Relaxed surfaces of Ta2SmTbNd4N8 (C2/m)

Miller indices refer to the conventional cell with roughly a = 11.7 Å, b = 3.4 Å, c = 11.9 Å, beta = 101.0°. A slab's termination, or an adsorbate's site, needn't be the most stable one. Unless it was free, the lattice is the bulk crystal's, which may come from another functional.

A (100) slab (16 N, 8 Nd, 2 Sm, 4 Ta and 2 Tb atoms), relaxed in RPBE:
32
Lattice="3.4455 0 0 0 12.0509 0 0 0 27.0125" pbc="T T F"
Nd 0 8.546 7.943
Nd 0 2.677 8.006
N 1.723 9.543 9.235
N 1.723 3.615 9.283
N 0 1.161 9.622
N 0 7.116 9.623
Sm 0 10.991 10.423
Tb 0 4.996 10.51
Ta 1.723 1.895 10.798
Ta 1.723 7.91 10.755
N 1.723 6.1 11.846
N 1.723 0.12 11.867
N 0 2.874 11.881
N 0 8.88 11.852
Nd 1.723 10.003 13.432
Nd 1.723 3.98 13.456
Nd 0 0.982 13.58
Nd 0 7.005 13.556
N 1.723 8.111 15.131
N 0 10.865 15.146
N 1.723 2.105 15.161
N 0 4.885 15.166
Ta 0 9.09 16.214
Ta 0 3.075 16.257
Tb 1.723 5.989 16.503
Sm 1.723 12.045 16.589
N 1.723 3.869 17.389
N 1.723 9.824 17.391
N 0 7.37 17.729
N 0 1.442 17.777
Nd 1.723 8.308 19.007
Nd 1.723 2.439 19.069

A (100) slab with N added as an adsorbate (33 N, 16 Nd, 4 Sm, 8 Ta and 4 Tb atoms), relaxed in RPBE with the first 44 atoms held:
65
Lattice="6.891 0 0 0 12.0509 0 0 0 27.0125" pbc="T T F"
Nd 0 8.546 6.693
Nd 3.446 8.546 6.693
Nd 0 2.677 6.756
Nd 3.446 2.677 6.756
N 1.723 3.615 8.033
N 5.168 3.615 8.033
N 1.723 9.543 7.985
N 5.168 9.543 7.985
N 0 1.161 8.372
N 3.446 1.161 8.372
N 0 7.116 8.373
N 3.446 7.116 8.373
Sm 0 10.991 9.173
Sm 3.446 10.991 9.173
Tb 0 4.996 9.26
Tb 3.446 4.996 9.26
Ta 1.723 1.895 9.548
Ta 5.168 1.895 9.548
Ta 1.723 7.91 9.505
Ta 5.168 7.91 9.505
N 1.723 0.12 10.617
N 5.168 0.12 10.617
N 0 2.874 10.631
N 3.446 2.874 10.631
N 1.723 6.1 10.596
N 5.168 6.1 10.596
N 0 8.88 10.602
N 3.446 8.88 10.602
Nd 1.723 3.98 12.206
Nd 5.168 3.98 12.206
Nd 1.723 10.003 12.182
Nd 5.168 10.003 12.182
Nd 0 0.982 12.33
Nd 3.446 0.982 12.33
Nd 0 7.005 12.306
Nd 3.446 7.005 12.306
N 1.723 2.105 13.911
N 5.168 2.105 13.911
N 0 4.885 13.916
N 3.446 4.885 13.916
N 1.723 8.111 13.881
N 5.168 8.111 13.881
N 0 10.865 13.896
N 3.446 10.865 13.896
Ta 3.46 9.083 14.942
Ta 0.012 9.115 14.961
Ta 0.215 2.992 15.11
Ta 3.647 3.083 15.153
Tb 1.747 5.941 15.244
Tb 5.204 5.967 15.233
Sm 1.773 0.006 15.382
Sm 5.209 0.036 15.416
N 1.713 9.819 16.131
N 5.186 9.822 16.129
N 1.737 3.829 16.155
N 5.163 3.867 16.151
N 0.07 1.371 16.33
N 3.53 1.45 16.532
N 0.007 7.352 16.515
N 3.457 7.384 16.487
Nd 1.731 8.298 17.739
Nd 5.176 8.306 17.741
Nd 1.891 2.397 18.04
Nd 5.198 2.547 18.085
N 3.52 3.079 19.274

A (100) slab with N added as an adsorbate (33 N, 16 Nd, 4 Sm, 8 Ta and 4 Tb atoms), relaxed in RPBE with the first 44 atoms held:
65
Lattice="6.891 0 0 0 12.0509 0 0 0 27.0125" pbc="T T F"
Nd 0 8.546 6.693
Nd 3.446 8.546 6.693
Nd 0 2.677 6.756
Nd 3.446 2.677 6.756
N 1.723 3.615 8.033
N 5.168 3.615 8.033
N 1.723 9.543 7.985
N 5.168 9.543 7.985
N 0 1.161 8.372
N 3.446 1.161 8.372
N 0 7.116 8.373
N 3.446 7.116 8.373
Sm 0 10.991 9.173
Sm 3.446 10.991 9.173
Tb 0 4.996 9.26
Tb 3.446 4.996 9.26
Ta 1.723 1.895 9.548
Ta 5.168 1.895 9.548
Ta 1.723 7.91 9.505
Ta 5.168 7.91 9.505
N 1.723 0.12 10.617
N 5.168 0.12 10.617
N 0 2.874 10.631
N 3.446 2.874 10.631
N 1.723 6.1 10.596
N 5.168 6.1 10.596
N 0 8.88 10.602
N 3.446 8.88 10.602
Nd 1.723 3.98 12.206
Nd 5.168 3.98 12.206
Nd 1.723 10.003 12.182
Nd 5.168 10.003 12.182
Nd 0 0.982 12.33
Nd 3.446 0.982 12.33
Nd 0 7.005 12.306
Nd 3.446 7.005 12.306
N 1.723 2.105 13.911
N 5.168 2.105 13.911
N 0 4.885 13.916
N 3.446 4.885 13.916
N 1.723 8.111 13.881
N 5.168 8.111 13.881
N 0 10.865 13.896
N 3.446 10.865 13.896
Ta 0.26 8.94 14.949
Ta 3.635 3.067 15.014
Ta 0.246 3.124 15.093
Tb 5.204 5.979 15.157
Ta 3.517 9.031 15.152
Sm 5.161 11.967 15.316
Tb 1.789 6.035 15.479
Sm 1.724 12.004 15.485
N 5.174 3.903 16.131
N 1.723 9.722 16.092
N 1.704 3.849 16.19
N 3.615 7.307 16.336
N 6.838 7.382 16.264
N 6.862 1.514 16.457
N 3.591 1.552 16.455
N 4.69 9.923 16.55
Nd 5.277 8.051 17.74
Nd 5.236 2.428 17.763
Nd 1.789 2.125 17.96
N 1.844 11.953 18.067
Nd 2.449 9.981 18.243
